Relaxed surfaces of UWO6 (R-3)

Miller indices refer to the conventional cell with roughly a = 5.4 Å, c = 13.8 Å. A slab's termination, or an adsorbate's site, needn't be the most stable one. Unless it was free, the lattice is the bulk crystal's, which may come from another functional.

A (01-12) slab (18 O, 3 U and 3 W atoms), relaxed in r2SCAN+rVV10:
24
Lattice="5.3923 0 0 0 5.5491 0 0 0 27.1872" pbc="T T F"
O 2.255 2.797 7.88
O 4.435 1.613 9.186
O 4.034 4.564 9.186
U 2.694 2.899 9.606
W 5.271 0.161 9.925
O 1.095 4.284 9.919
O 1.444 1.225 10.031
O 4.64 0.227 11.61
O 3.089 3.002 11.748
O 1.583 4.618 13.244
O 1.176 1.935 13.277
U 0 0.309 13.594
W 2.696 3.084 13.594
O 3.809 1.55 13.943
O 4.216 4.232 13.911
O 2.303 3.165 15.439
O 0.753 0.391 15.577
O 3.948 4.942 17.156
W 0.122 0.457 17.262
O 4.298 1.884 17.269
U 2.698 3.268 17.582
O 1.358 1.603 18.002
O 0.958 4.555 18.001
O 3.138 3.371 19.307

A (11-20) slab (24 O, 4 U and 4 W atoms), relaxed in r2SCAN+rVV10 with the first 12 atoms held:
32
Lattice="5.5491 0 0 0.3092 7.7314 0 0 0 25.8687" pbc="T T F"
O 0.231 5.713 11.129
U 0 0 11.586
W 0.155 3.866 11.586
O 5.627 2.018 12.044
O 4.154 4.192 12.645
O 1.978 7.402 12.766
O 1.26 4.195 13.102
O 4.634 7.405 13.224
O 2.851 1.848 13.825
W 2.775 0 14.282
U 2.929 3.866 14.282
O 3.007 5.884 14.74
O 3.297 7.157 7.502
O 1.541 4.43 7.876
O 2.831 1.929 8.518
U 2.947 4.126 8.938
W 2.679 0.17 9.018
O 0.964 0.265 9.669
O 2.992 5.959 9.755
O 4.497 3.608 10.047
O 3.944 0.398 10.401
O 1.593 3.523 10.527
O 1.337 0.342 15.342
O 4.534 3.467 15.468
O 3.982 0.258 15.822
O 0.246 5.638 16.114
O 1.965 3.601 16.2
W 0.25 3.696 16.851
U 5.84 7.471 16.931
O 0.099 1.936 17.351
O 1.698 7.167 17.993
O 5.49 4.44 18.367

A (10-14) slab (24 O, 4 U and 4 W atoms), relaxed in r2SCAN+rVV10 with the first 12 atoms held:
32
Lattice="5.3923 0 0 0 7.7376 0 0 0 26.1584" pbc="T T F"
U 0 0.222 11.693
O 0.457 2.241 11.696
W 0 4.091 11.693
O 4.935 5.94 11.69
O 3.876 3.717 12.784
O 1.637 7.585 12.904
O 1.059 4.354 13.255
O 4.212 0.485 13.374
W 2.696 0.111 14.465
O 2.239 1.96 14.463
U 2.696 3.98 14.465
O 3.153 5.999 14.468
O 1.719 7.716 7.192
O 1.49 4.258 7.652
O 3.022 1.942 8.49
W 2.533 0.142 8.677
O 3.39 6.223 8.697
U 2.796 4.09 8.836
O 1.198 0.009 9.844
O 4.174 3.839 10.093
O 1.363 4.346 10.449
O 3.922 0.486 10.536
O 4.167 3.715 15.622
O 1.333 7.593 15.709
O 3.914 0.363 16.065
O 1.498 4.192 16.315
U 5.293 0.111 17.323
W 0.163 4.06 17.482
O 4.698 5.716 17.462
O 5.067 2.259 17.668
O 1.206 7.681 18.507
O 0.977 4.223 18.966

A (01-12) slab (30 O, 5 U and 5 W atoms), relaxed in r2SCAN+rVV10 with the first 14 atoms held:
40
Lattice="5.3923 0 0 0 5.5491 0 0 0 34.9186" pbc="T T F"
O 3.755 1.534 13.92
O 4.212 4.189 13.923
O 2.239 3.16 15.441
O 0.457 0.387 15.612
O 4.334 2.014 17.133
O 3.876 4.907 17.13
W 0 0.464 17.459
U 2.696 3.238 17.459
O 1.516 1.569 17.789
O 1.059 4.463 17.785
O 4.935 0.54 19.307
O 3.153 3.316 19.477
O 1.18 2.287 20.995
O 1.637 4.943 20.999
O 2.267 2.829 7.813
O 4.412 1.63 9.204
O 4.026 4.592 9.172
U 2.689 2.919 9.545
W 5.275 0.172 9.926
O 1.084 4.285 9.885
O 1.441 1.234 9.959
O 4.69 0.217 11.621
O 3.069 3.015 11.713
O 1.161 1.954 13.282
O 1.607 4.636 13.274
W 2.691 3.081 13.531
U 5.377 0.306 13.646
U 0.016 0.622 21.273
W 2.701 3.396 21.388
O 3.785 1.841 21.645
O 4.232 4.523 21.636
O 2.323 3.462 23.206
O 0.702 0.71 23.297
W 0.118 0.756 24.993
O 4.308 2.192 25.034
O 3.951 5.242 24.96
U 2.703 3.557 25.374
O 1.366 1.885 25.746
O 0.98 4.847 25.715
O 3.125 3.648 27.106
